Relaxed crystal structures

Ba3In4Bi4 (C2/m), relaxed in r2SCAN+rVV10:
{"group": "C2/m", "cell": {"a": 16.993, "b": 4.655, "c": 12.67, "beta": 122.73}, "sites": [["Ba", "2d", 0, 0.5, 0.5], ["Ba", "4i", 0.1336, 0, 0.3151], ["In", "4i", 0.2748, 0, 0.1875], ["In", "4i", 0.0829, 0, 0.9894], ["Bi", "4i", 0.8099, 0, 0.3672], ["Bi", "4i", 0.4408, 0, 0.1738]]}

Ba3In4Bi4 (Immm), relaxed in r2SCANh:
{"group": "Immm", "cell": {"a": 4.825, "b": 9.857, "c": 16.564}, "sites": [["Ba", "2a", 0, 0, 0], ["Ba", "4j", 0.5, 0, 0.3856], ["In", "8l", 0, 0.2978, 0.3204], ["Bi", "4h", 0, 0.2213, 0.5], ["Bi", "4i", 0, 0, 0.219]]}

Ba3In4Bi4 (C2/m), relaxed in r2SCANh:
{"group": "C2/m", "cell": {"a": 17.048, "b": 4.679, "c": 12.753, "beta": 122.74}, "sites": [["Ba", "2d", 0, 0.5, 0.5], ["Ba", "4i", 0.1334, 0, 0.3147], ["In", "4i", 0.2748, 0, 0.188], ["In", "4i", 0.0831, 0, 0.9892], ["Bi", "4i", 0.8098, 0, 0.3667], ["Bi", "4i", 0.4398, 0, 0.1726]]}

InTaSe2 (P-6m2), relaxed in r2SCAN+rVV10:
{"group": "P-6m2", "cell": {"a": 3.446, "c": 8.63}, "sites": [["In", "1c", "1/3", "2/3", 0], ["Ta", "1d", "1/3", "2/3", 0.5], ["Se", "2g", 0, 0, 0.3067]]}

Pt3In2Bi (Cmcm), relaxed in r2SCAN+rVV10:
{"group": "Cmcm", "cell": {"a": 12.532, "b": 7.218, "c": 5.517}, "sites": [["Pt", "4a", 0, 0, 0], ["Pt", "8e", 0.3284, 0, 0], ["In", "8g", 0.167, 0.1667, 0.25], ["Bi", "4c", 0, 0.6682, 0.25]]}

Pt3In2Bi (P6/mmm), relaxed in r2SCAN+rVV10:
{"group": "P6/mmm", "cell": {"a": 5.75, "c": 4.426}, "sites": [["Pt", "3f", 0.5, 0, 0], ["In", "2d", "1/3", "2/3", 0.5], ["Bi", "1a", 0, 0, 0]]}

PtIn (P6/mmm), relaxed in r2SCAN+rVV10:
{"group": "P6/mmm", "cell": {"a": 5.566, "c": 4.531}, "sites": [["Pt", "3f", 0.5, 0, 0], ["In", "2d", "1/3", "2/3", 0.5], ["In", "1a", 0, 0, 0]]}
